Relaxed structures: F-43m AlAs(100) on I-4 Cu2ZnSnSe4(100)

4 cells of AlAs(100) on 1 of Cu2ZnSnSe4(100), with [010] along [010]; the film is strained by +0.2% and +0.0% in the plane and −0.1% along its normal. The learned potential PET-MAD placed the film on the substrate, for up to three pairs of terminations. DFT then relaxed up to 6 Å on each side of the interface, with the rest of the substrate held and the rest of the film rigid, and the same atoms of each slab alone.

The interface (28 Al, 28 As, 16 Cu, 32 Se, 8 Sn and 8 Zn atoms), relaxed in r2SCAN+rVV10:
120
Lattice="5.6784 0 0 0 11.3305 0 0 0 56" pbc="T T F"
Se 0.955 10.595 6.555
Se 4.841 0.908 6.682
Sn 0.591 3.031 7.765
Zn 2.81 0.097 8.067
Cu 0.47 9.152 8.285
Cu 2.75 5.533 8.928
Se 1.232 7.155 9.35
Se 4.255 9.961 9.437
Se 4.369 4.069 9.461
Se 1.506 1.418 9.635
Cu 5.67 11.322 10.85
Cu 2.875 2.86 10.927
Zn 5.605 5.606 10.88
Sn 2.828 8.493 10.938
Se 4.205 1.359 12.229
Se 1.518 4.307 12.274
Se 4.312 7.024 12.425
Se 1.321 9.972 12.381
Zn 2.839 0 13.747
Sn 0 2.833 13.747
Cu 2.839 5.665 13.747
Cu 0 8.498 13.747
Se 1.366 7.024 15.068
Se 4.357 9.972 15.113
Se 4.161 4.307 15.22
Se 1.473 1.359 15.265
Cu 0 0 16.586
Cu 2.839 2.833 16.586
Zn 0 5.665 16.586
Sn 2.839 8.498 16.586
Se 4.205 1.359 17.908
Se 1.518 4.307 17.953
Se 4.312 7.024 18.104
Se 1.321 9.972 18.059
Zn 2.839 0 19.425
Sn 0 2.833 19.425
Cu 2.839 5.665 19.425
Cu 0 8.498 19.425
Se 1.366 7.024 20.747
Se 4.357 9.972 20.792
Se 1.473 1.359 20.943
Se 4.161 4.307 20.898
Cu 0 0 22.265
Cu 2.839 2.833 22.265
Zn 0 5.665 22.265
Sn 2.839 8.498 22.265
Se 4.205 1.359 23.586
Se 1.518 4.307 23.631
Se 1.316 9.97 23.733
Se 4.308 7.017 23.781
Zn 2.822 0.012 25.095
Sn 0.002 2.834 25.102
Cu 2.854 5.648 25.107
Cu 5.67 8.495 25.09
Se 1.359 7.016 26.405
Se 4.337 9.959 26.463
Se 1.465 1.356 26.624
Se 4.157 4.284 26.585
Cu 5.634 0.019 27.94
Zn 0.137 5.511 27.922
Sn 2.714 8.592 27.905
Cu 2.841 2.821 27.982
As 1.473 4.169 29.33
Se 4.265 1.417 29.359
Se 4.313 7.013 29.406
As 1.276 10.086 29.411
Al 0.022 2.843 30.735
Al 2.878 0.038 30.783
Al 2.761 5.553 30.794
Al 0.044 8.519 30.83
As 1.415 1.415 32.187
As 4.271 4.229 32.188
As 1.435 7.063 32.2
As 4.257 9.909 32.197
Al 2.839 2.825 33.602
Al 5.677 5.643 33.608
Al 2.842 8.492 33.618
Al 0.017 11.325 33.606
As 4.262 1.406 35.019
As 1.425 4.239 35.027
As 4.265 7.071 35.021
As 1.423 9.905 35.029
Al 0.004 2.822 36.438
Al 2.844 5.655 36.438
Al 0.004 8.488 36.438
Al 2.844 11.32 36.438
As 1.424 1.406 37.854
As 4.263 4.239 37.854
As 1.424 7.071 37.854
As 4.263 9.904 37.854
Al 2.844 2.822 39.27
Al 0.004 5.655 39.27
Al 2.844 8.488 39.27
Al 0.004 11.32 39.27
As 4.263 1.406 40.686
As 1.424 4.239 40.686
As 4.263 7.071 40.686
As 1.424 9.904 40.686
Al 0.004 2.822 42.101
Al 2.844 5.655 42.101
Al 0.004 8.488 42.101
Al 2.844 11.32 42.101
As 1.424 1.406 43.517
As 4.263 4.239 43.517
As 1.424 7.071 43.517
As 4.263 9.904 43.517
Al 2.861 2.84 44.925
Al 5.665 5.638 44.931
Al 2.861 8.505 44.925
Al 5.665 11.303 44.931
As 4.26 1.411 46.354
As 1.426 4.237 46.352
As 4.26 7.077 46.354
As 1.426 9.902 46.352
Al 2.472 0.363 47.668
Al 0.376 2.453 47.67
Al 2.472 6.029 47.668
Al 0.376 8.118 47.67
As 1.385 1.367 49.462
As 1.385 7.032 49.462

The strained slab of F-43m AlAs(100) alone (28 Al and 28 As atoms), relaxed in r2SCAN+rVV10:
56
Lattice="5.6784 0 0 0 11.3305 0 0 0 33.6" pbc="T T F"
As 1.381 4.28 6.608
As 1.381 9.946 6.608
Al 0.385 3.199 8.381
Al 2.465 5.274 8.382
Al 0.385 8.864 8.382
Al 2.465 10.939 8.382
As 1.43 1.408 9.706
As 4.26 4.231 9.703
As 1.43 7.073 9.706
As 4.26 9.896 9.703
Al 5.665 0.005 11.133
Al 2.86 2.805 11.145
Al 5.665 5.67 11.133
Al 2.86 8.47 11.145
As 1.422 4.239 12.542
As 1.422 9.905 12.542
As 4.266 1.403 12.566
As 4.266 7.068 12.566
Al 0.006 2.82 13.966
Al 2.845 5.652 13.966
Al 0.006 8.485 13.966
Al 2.845 11.318 13.966
As 1.426 1.404 15.382
As 4.265 4.236 15.382
As 1.426 7.069 15.382
As 4.265 9.901 15.382
Al 2.845 2.82 16.797
Al 0.006 5.652 16.797
Al 2.845 8.485 16.797
Al 0.006 11.318 16.797
As 4.265 1.404 18.213
As 1.426 4.236 18.213
As 4.265 7.069 18.213
As 1.426 9.901 18.213
Al 0.006 2.82 19.629
Al 2.845 5.652 19.629
Al 0.006 8.485 19.629
Al 2.845 11.318 19.629
As 1.426 1.404 21.045
As 4.265 4.236 21.045
As 1.426 7.069 21.045
As 4.265 9.901 21.045
Al 2.862 2.837 22.452
Al 5.667 5.636 22.459
Al 2.862 8.502 22.452
Al 5.667 11.301 22.459
As 4.261 1.409 23.881
As 1.427 4.234 23.88
As 4.261 7.074 23.881
As 1.427 9.9 23.88
Al 2.474 0.361 25.195
Al 0.378 2.451 25.198
Al 2.474 6.026 25.195
Al 0.378 8.116 25.198
As 1.387 1.365 26.99
As 1.387 7.03 26.99

The interface (28 Al, 28 As, 16 Cu, 32 Se, 8 Sn and 8 Zn atoms), relaxed in r2SCAN+rVV10:
120
Lattice="5.6784 0 0 0 11.3305 0 0 0 57.6" pbc="T T F"
Se 4.395 1.289 7.334
Se 1.311 4.441 7.256
Sn 0.035 2.936 8.719
Cu 2.566 5.009 9.046
Zn 3.072 0.709 9.104
Cu 0.001 8.505 9.956
Se 1.52 6.89 10.252
Se 4.139 10.083 10.297
Se 1.338 1.431 10.488
Se 4.228 4.235 10.456
Cu 2.819 2.809 11.789
Zn 5.675 5.664 11.797
Sn 2.82 8.485 11.832
Cu 5.63 11.252 11.79
Se 4.205 1.359 13.138
Se 1.518 4.307 13.183
Se 4.312 7.024 13.334
Se 1.321 9.972 13.29
Zn 2.839 0 14.656
Sn 0 2.833 14.656
Cu 2.839 5.665 14.656
Cu 0 8.498 14.656
Se 1.366 7.024 15.977
Se 4.357 9.972 16.022
Se 4.161 4.307 16.129
Se 1.473 1.359 16.174
Cu 0 0 17.495
Cu 2.839 2.833 17.495
Zn 0 5.665 17.495
Sn 2.839 8.498 17.495
Se 4.205 1.359 18.817
Se 1.518 4.307 18.861
Se 4.312 7.024 19.013
Se 1.321 9.972 18.968
Zn 2.839 0 20.334
Sn 0 2.833 20.334
Cu 2.839 5.665 20.334
Cu 0 8.498 20.334
Se 1.366 7.024 21.656
Se 4.357 9.972 21.701
Se 4.161 4.307 21.807
Se 1.473 1.359 21.852
Cu 0 0 23.173
Cu 2.839 2.833 23.173
Zn 0 5.665 23.173
Sn 2.839 8.498 23.173
Se 4.205 1.359 24.495
Se 1.518 4.307 24.54
Se 1.327 9.981 24.649
Se 4.314 7.024 24.683
Zn 2.831 0.026 26.017
Sn 0.009 2.816 26.013
Cu 2.857 5.651 26.005
Cu 5.676 8.504 25.994
Se 1.38 7.03 27.309
Se 4.366 9.977 27.363
Se 1.502 1.392 27.548
Se 4.183 4.309 27.478
Cu 5.622 0.08 28.841
Zn 0.051 5.638 28.821
Sn 2.893 8.463 28.808
Cu 2.904 2.824 28.903
As 4.274 1.43 30.176
Se 1.445 4.22 30.275
As 4.364 6.984 30.329
Se 1.348 10.036 30.292
Al 5.611 2.771 31.63
Al 2.941 0.151 31.668
Al 2.813 5.636 31.706
Al 5.672 8.529 31.729
As 1.413 1.444 33.086
As 4.273 4.253 33.087
As 1.426 7.099 33.094
As 4.243 9.949 33.093
Al 0.009 0.028 34.501
Al 2.839 2.846 34.501
Al 5.667 5.679 34.506
Al 2.85 8.517 34.514
As 4.261 1.434 35.922
As 1.421 4.269 35.916
As 4.262 7.099 35.925
As 1.42 9.933 35.917
Al 2.841 0.018 37.334
Al 0.002 2.851 37.334
Al 2.841 5.684 37.334
Al 0.002 8.516 37.334
As 1.422 1.435 38.75
As 4.261 4.267 38.75
As 1.422 7.1 38.75
As 4.261 9.933 38.75
Al 0.002 0.018 40.165
Al 2.841 2.851 40.165
Al 0.002 5.684 40.165
Al 2.841 8.516 40.165
As 4.261 1.435 41.581
As 1.422 4.267 41.581
As 4.261 7.1 41.581
As 1.422 9.933 41.581
Al 2.841 0.018 42.997
Al 0.002 2.851 42.997
Al 2.841 5.684 42.997
Al 0.002 8.516 42.997
As 1.422 1.435 44.413
As 4.261 4.267 44.413
As 1.422 7.1 44.413
As 4.261 9.933 44.413
Al 0.019 0.035 45.82
Al 2.824 2.834 45.827
Al 0.019 5.701 45.82
Al 2.824 8.499 45.827
As 4.262 1.433 47.248
As 1.418 4.273 47.249
As 4.262 7.098 47.248
As 1.418 9.938 47.249
Al 5.309 3.225 48.563
Al 3.213 5.315 48.566
Al 5.309 8.89 48.563
Al 3.213 10.98 48.566
As 4.222 4.228 50.358
As 4.222 9.893 50.358

The interface (28 Al, 28 As, 16 Cu, 32 Se, 8 Sn and 8 Zn atoms), relaxed in r2SCAN+rVV10:
120
Lattice="5.6784 0 0 0 11.3305 0 0 0 56" pbc="T T F"
Se 0.955 10.595 6.647
Se 4.841 0.908 6.774
Sn 0.591 3.031 7.857
Zn 2.81 0.097 8.159
Cu 0.47 9.152 8.377
Cu 2.75 5.533 9.02
Se 1.232 7.155 9.442
Se 4.255 9.961 9.529
Se 4.369 4.069 9.552
Se 1.506 1.418 9.726
Cu 5.67 11.322 10.941
Cu 2.875 2.86 11.018
Zn 5.605 5.606 10.972
Sn 2.828 8.493 11.029
Se 4.205 1.359 12.321
Se 1.518 4.307 12.366
Se 4.312 7.024 12.517
Se 1.321 9.972 12.472
Zn 2.839 0 13.839
Sn 0 2.833 13.839
Cu 2.839 5.665 13.839
Cu 0 8.498 13.839
Se 1.366 7.024 15.16
Se 4.357 9.972 15.205
Se 4.161 4.307 15.312
Se 1.473 1.359 15.356
Cu 0 0 16.678
Cu 2.839 2.833 16.678
Zn 0 5.665 16.678
Sn 2.839 8.498 16.678
Se 4.205 1.359 17.999
Se 1.518 4.307 18.044
Se 4.312 7.024 18.195
Se 1.321 9.972 18.151
Zn 2.839 0 19.517
Sn 0 2.833 19.517
Cu 2.839 5.665 19.517
Cu 0 8.498 19.517
Se 1.366 7.024 20.839
Se 4.357 9.972 20.883
Se 1.473 1.359 21.035
Se 4.161 4.307 20.99
Cu 0 0 22.356
Cu 2.839 2.833 22.356
Zn 0 5.665 22.356
Sn 2.839 8.498 22.356
Se 4.205 1.359 23.678
Se 1.518 4.307 23.723
Se 1.33 9.989 23.832
Se 4.327 7.038 23.856
Sn 0.007 2.81 25.208
Cu 2.861 5.683 25.165
Cu 0.017 8.504 25.212
Zn 2.909 11.317 25.19
Se 1.398 7.043 26.48
Se 4.17 4.339 26.646
Se 4.222 9.831 26.569
Se 1.58 1.375 26.767
Cu 0.431 10.812 27.415
Cu 2.433 3.353 27.807
Zn 5.621 5.828 27.962
Sn 2.255 8.915 28.116
Se 4.15 7.296 29.353
Se 1.1 4.269 29.475
Al 2.694 5.734 30.321
As 1.091 1.694 32.117
As 4.38 9.868 32.122
As 3.635 4.874 32.437
As 1.82 6.718 32.437
Al 2.735 0.117 32.478
Al 5.575 0.121 33.661
Al 2.52 3.003 33.674
Al 5.574 5.794 33.728
Al 2.94 8.57 33.682
As 4.094 1.572 35.052
As 1.366 10 35.058
As 1.212 4.347 35.216
As 4.246 7.222 35.221
Al 2.731 0.121 36.521
Al 2.729 5.783 36.543
Al 5.517 2.914 36.576
Al 5.622 8.655 36.578
As 1.311 1.536 37.97
As 4.15 4.368 37.97
As 1.311 7.201 37.97
As 4.15 10.034 37.97
Al 5.57 0.119 39.385
Al 2.731 2.952 39.385
Al 5.57 5.785 39.385
Al 2.731 8.617 39.385
As 4.15 1.536 40.801
As 1.311 4.368 40.801
As 4.15 7.201 40.801
As 1.311 10.034 40.801
Al 2.731 0.119 42.217
Al 5.57 2.952 42.217
Al 2.731 5.785 42.217
Al 5.57 8.617 42.217
As 1.311 1.536 43.633
As 4.15 4.368 43.633
As 1.311 7.201 43.633
As 4.15 10.034 43.633
Al 5.57 0.119 45.048
Al 2.731 2.952 45.048
Al 5.57 5.785 45.048
Al 2.731 8.617 45.048
As 4.141 1.548 46.458
As 1.323 4.358 46.461
As 4.141 7.213 46.458
As 1.323 10.023 46.461
Al 2.73 0.125 47.909
Al 5.566 2.954 47.912
Al 2.73 5.79 47.909
Al 5.566 8.619 47.912
Al 2.721 2.963 49.2
Al 2.721 8.629 49.2
As 1.111 1.34 49.38
As 4.345 4.572 49.378
As 1.111 7.005 49.38
As 4.345 10.237 49.378

The strained slab of F-43m AlAs(100) alone (28 Al and 28 As atoms), relaxed in r2SCAN+rVV10:
56
Lattice="5.6784 0 0 0 11.3305 0 0 0 30.24" pbc="T T F"
As 1.107 1.73 6.525
As 4.343 4.164 6.524
As 1.107 7.395 6.526
As 4.343 9.829 6.524
Al 2.723 0.111 6.615
Al 2.723 5.776 6.613
Al 5.563 0.115 8.016
Al 2.725 2.947 8.018
Al 5.563 5.78 8.016
Al 2.726 8.612 8.018
As 4.138 1.524 9.461
As 1.313 4.373 9.46
As 4.138 7.189 9.461
As 1.314 10.038 9.46
Al 2.726 0.115 10.88
Al 5.566 2.947 10.866
Al 2.726 5.78 10.88
Al 5.566 8.613 10.866
As 1.308 1.532 12.285
As 4.147 4.364 12.285
As 1.308 7.197 12.285
As 4.147 10.03 12.285
Al 5.566 0.115 13.701
Al 2.727 2.948 13.701
Al 5.566 5.781 13.701
Al 2.727 8.613 13.701
As 4.147 1.532 15.117
As 1.308 4.364 15.117
As 4.147 7.197 15.117
As 1.308 10.03 15.117
Al 2.727 0.115 16.533
Al 5.566 2.948 16.533
Al 2.727 5.781 16.533
Al 5.566 8.613 16.533
As 1.308 1.532 17.948
As 4.147 4.364 17.948
As 1.308 7.197 17.948
As 4.147 10.03 17.948
Al 5.566 0.115 19.364
Al 2.727 2.948 19.364
Al 5.566 5.781 19.364
Al 2.727 8.613 19.364
As 4.137 1.544 20.774
As 1.319 4.354 20.777
As 4.137 7.209 20.774
As 1.319 10.019 20.777
Al 2.726 0.121 22.225
Al 5.562 2.95 22.228
Al 2.726 5.786 22.225
Al 5.562 8.615 22.228
Al 2.717 2.959 23.516
Al 2.717 8.624 23.516
As 1.107 1.336 23.696
As 4.342 4.568 23.694
As 1.107 7.001 23.696
As 4.342 10.233 23.694
